Relaxed surfaces of Mg2Pt2Ga (Immm)

Miller indices refer to the conventional cell with roughly a = 4.1 Å, b = 5.6 Å, c = 7.8 Å. A slab's termination, or an adsorbate's site, needn't be the most stable one. Unless it was free, the lattice is the bulk crystal's, which may come from another functional.

A (001) slab (2 Ga, 4 Mg and 4 Pt atoms), relaxed in RPBE:
10
Lattice="4.1444 0 0 0 5.5967 0 0 0 21.2697" pbc="T T F"
Mg 0 0 7.375
Ga 0 2.798 8.411
Pt 2.072 1.349 8.626
Pt 2.072 4.247 8.626
Mg 0 0 10.276
Mg 2.072 2.798 10.994
Pt 0 1.449 12.644
Pt 0 4.148 12.644
Ga 2.072 0 12.859
Mg 2.072 2.798 13.895

A (001) slab with H added as an adsorbate (4 Ga, 1 H, 8 Mg and 8 Pt atoms), relaxed in RPBE with the first 10 atoms held:
21
Lattice="4.1444 5.5967 0 -4.1444 5.5967 0 0 0 21.2697" pbc="T T F"
Mg 0 0 6.125
Mg 0 5.597 6.125
Ga 0 2.798 7.161
Ga 0 8.395 7.161
Pt -2.072 4.247 7.376
Pt 2.072 4.247 7.376
Pt -2.072 6.946 7.376
Pt 2.072 6.946 7.376
Mg 0 0 9.026
Mg 0 5.597 9.026
Mg -2.044 2.823 9.75
Mg 2.046 2.819 9.751
Pt 0 1.442 11.341
Pt -0.003 7.068 11.405
Pt -0.004 9.759 11.356
Pt 0 4.156 11.633
Ga -2.076 5.617 11.593
Ga 2.073 5.622 11.587
Mg -2.039 8.404 12.683
Mg 2.035 8.403 12.677
H 0.062 3.871 13.285

A (001) slab with H added as an adsorbate (4 Ga, 1 H, 8 Mg and 8 Pt atoms), relaxed in RPBE with the first 10 atoms held:
21
Lattice="4.1444 5.5967 0 -4.1444 5.5967 0 0 0 21.2697" pbc="T T F"
Mg 0 0 6.125
Mg 0 5.597 6.125
Ga 0 2.798 7.161
Ga 0 8.395 7.161
Pt -2.072 4.247 7.376
Pt 2.072 4.247 7.376
Pt -2.072 6.946 7.376
Pt 2.072 6.946 7.376
Mg 0 0 9.026
Mg 0 5.597 9.026
Mg -2.069 2.798 9.746
Mg 2.069 2.798 9.746
Pt 0 7.023 11.351
Pt 0 9.767 11.351
Pt 0 1.414 11.524
Pt 0 4.183 11.524
Ga -2.072 5.597 11.69
Ga 2.072 5.597 11.69
H 0 2.798 12.673
Mg -1.921 8.395 12.663
Mg 1.921 8.395 12.663

A (001) slab with CO added as an adsorbate (1 C, 4 Ga, 8 Mg, 1 O and 8 Pt atoms), relaxed in RPBE with the first 10 atoms held:
22
Lattice="4.1444 5.5967 0 -4.1444 5.5967 0 0 0 21.2697" pbc="T T F"
Mg 0 0 6.125
Mg 0 5.597 6.125
Ga 0 2.798 7.161
Ga 0 8.395 7.161
Pt -2.072 4.247 7.376
Pt 2.072 4.247 7.376
Pt -2.072 6.946 7.376
Pt 2.072 6.946 7.376
Mg 0 0 9.026
Mg 0 5.597 9.026
Mg -2.072 2.798 9.744
Mg 2.072 2.798 9.762
Pt -0.003 1.443 11.386
Pt -0.003 4.154 11.386
Pt 0.003 7.039 11.386
Pt 0.003 9.751 11.386
Ga -2.072 5.6 11.629
Ga 2.072 5.593 11.629
Mg -2.072 2.798 12.642
Mg 2.072 2.798 12.692
C -2.072 8.352 14.981
O -2.072 8.315 16.129

A (001) slab with CO added as an adsorbate (1 C, 4 Ga, 8 Mg, 1 O and 8 Pt atoms), relaxed in RPBE with the first 10 atoms held:
22
Lattice="4.1444 5.5967 0 -4.1444 5.5967 0 0 0 21.2697" pbc="T T F"
Mg 0 0 6.125
Mg 0 5.597 6.125
Ga 0 2.798 7.161
Ga 0 8.395 7.161
Pt -2.072 4.247 7.376
Pt 2.072 4.247 7.376
Pt -2.072 6.946 7.376
Pt 2.072 6.946 7.376
Mg 0 0 9.026
Mg 0 5.597 9.026
Mg -2.067 8.37 9.743
Mg 2.067 8.37 9.743
Pt 0 7.041 11.332
Pt 0 9.753 11.295
Pt 0 1.501 11.359
Ga -2.094 5.614 11.513
Ga 2.094 5.614 11.513
Pt 0 4.22 12.214
Mg -1.949 8.354 12.671
Mg 1.949 8.354 12.671
C 0 4.569 14.071
O 0 4.814 15.215

A (001) slab with CO added as an adsorbate (1 C, 4 Ga, 8 Mg, 1 O and 8 Pt atoms), relaxed in RPBE with the first 10 atoms held:
22
Lattice="4.1444 5.5967 0 -4.1444 5.5967 0 0 0 21.2697" pbc="T T F"
Mg 0 0 6.125
Mg 0 5.597 6.125
Ga 0 2.798 7.161
Ga 0 8.395 7.161
Pt -2.072 4.247 7.376
Pt 2.072 4.247 7.376
Pt -2.072 6.946 7.376
Pt 2.072 6.946 7.376
Mg 0 0 9.026
Mg 0 5.597 9.026
Mg 2.062 2.797 9.799
Mg 2.066 8.39 9.783
Pt 0.011 7.011 11.363
Pt 0.012 9.773 11.357
Pt 0.02 1.439 11.519
Pt 0.021 4.151 11.531
Ga -2.061 5.597 11.548
Ga 2.084 5.593 11.556
Mg -1.804 8.395 12.801
Mg 1.832 8.393 12.797
C -0.163 2.793 13.21
O 0.75 2.782 14.083
